Relaxed surfaces of MnFe2O4 (Fd-3m)

Miller indices refer to the conventional cell with roughly a = 8.2 Å. A slab's termination, or an adsorbate's site, needn't be the most stable one. Unless it was free, the lattice is the bulk crystal's, which may come from another functional.

A (100) slab with NH3 added as an adsorbate (Fe16H3Mn8NO32, net moment 40 μB), relaxed in r2SCAN+U with the first 15 atoms held:
60
Lattice="8.5326 0 0 0 8.5326 0 0 0 22.8126" pbc="T T F"
Mn 8.108 0.43 6.619
O 2.089 0.194 6.859
O 4.081 1.944 6.913
O 6.572 4.444 6.907
O 8.324 6.432 6.868
O 0.112 2.283 6.984
O 6.251 8.417 6.985
Fe 4.099 0.017 7.079
Fe 2.177 2.189 7.078
O 1.929 4.158 7.09
Fe 8.505 4.407 7.068
Fe 6.339 6.341 7.094
O 4.368 6.597 7.112
Mn 5.318 3.206 7.84
Mn 1.216 7.305 7.998
O 8.416 0.12 9.007
O 2.001 2.249 9.045
O 0.083 4.203 9.032
O 4.324 8.443 9.044
Fe 6.358 0.051 9.067
Fe 8.489 2.176 9.096
Fe 2.155 4.267 9.064
Fe 4.262 6.375 9.083
O 6.275 6.53 9.061
O 6.474 2.063 9.151
O 4.189 4.341 9.184
O 2.262 6.268 9.267
Mn 3.166 1.084 10.148
Mn 7.434 5.339 10.146
O 6.504 0.095 11.085
O 8.449 2.04 11.116
Fe 8.515 0.016 11.228
Fe 4.245 4.247 11.203
O 2.227 4.335 11.178
O 4.172 6.282 11.233
O 2.018 8.414 11.244
Fe 6.418 2.114 11.254
O 4.357 2.211 11.27
O 6.29 4.16 11.265
Fe 2.139 6.348 11.262
O 0.086 6.497 11.25
Mn 1.049 3.184 12.438
Mn 5.394 7.53 12.354
Fe 2.098 0.095 13.197
Fe 4.251 2.031 13.223
O 6.218 2.275 13.229
Fe 6.483 4.234 13.213
Fe 8.414 6.389 13.208
O 0.138 8.353 13.202
O 4.395 4.116 13.321
O 1.983 6.528 13.321
O 2.305 1.994 13.419
O 8.391 4.448 13.41
O 4.082 0.07 13.466
O 6.465 6.225 13.475
Mn 3.567 5.695 14.056
H 5.588 6.604 15.329
H 4.435 7.741 15.322
N 4.62 6.777 15.614
H 4.53 6.688 16.617

A (100) slab with NH3 added as an adsorbate (Fe16H3Mn8NO32, net moment 40 μB), relaxed in r2SCAN+U with the first 15 atoms held:
60
Lattice="8.5326 0 0 0 8.5326 0 0 0 22.8126" pbc="T T F"
Mn 8.108 0.43 6.619
O 2.089 0.194 6.859
O 4.081 1.944 6.913
O 6.572 4.444 6.907
O 8.324 6.432 6.868
O 0.112 2.283 6.984
O 6.251 8.417 6.985
Fe 4.099 0.017 7.079
Fe 2.177 2.189 7.078
O 1.929 4.158 7.09
Fe 8.505 4.407 7.068
Fe 6.339 6.341 7.094
O 4.368 6.597 7.112
Mn 5.318 3.206 7.84
Mn 1.216 7.305 7.998
O 8.42 0.113 9.039
O 2.005 2.24 9.044
O 0.075 4.207 9.033
O 4.331 8.446 9.048
Fe 6.341 0.027 9.131
Fe 8.502 2.19 9.089
Fe 2.159 4.265 9.057
Fe 4.264 6.375 9.098
O 6.281 6.535 9.064
O 6.475 2.057 9.151
O 4.191 4.332 9.167
O 2.258 6.263 9.25
Mn 3.186 1.082 10.158
Mn 7.434 5.358 10.158
Fe 0.016 0.021 11.149
O 8.467 2.061 11.116
O 6.558 0.147 11.165
Fe 6.425 2.144 11.191
Fe 4.237 4.248 11.188
O 2.21 4.312 11.157
O 4.14 6.242 11.183
Fe 2.141 6.33 11.246
O 2.021 8.433 11.249
O 4.359 2.229 11.277
O 6.314 4.157 11.27
O 0.109 6.493 11.256
Mn 1.063 3.194 12.445
Fe 2.151 0.056 13.196
Fe 4.207 2.118 13.217
Fe 6.453 4.28 13.214
Fe 8.5 6.347 13.201
O 0.073 8.348 13.232
O 6.215 2.204 13.26
O 4.456 4.234 13.274
Mn 4.313 6.433 13.253
O 2.107 6.585 13.275
Mn 6.415 0.017 13.374
O 2.302 1.964 13.428
O 8.367 4.441 13.421
O 4.193 0.065 13.515
O 6.468 6.33 13.521
N 6.74 0.331 15.594
H 7.445 1.059 15.621
H 5.922 0.664 16.089
H 7.098 8.056 16.089
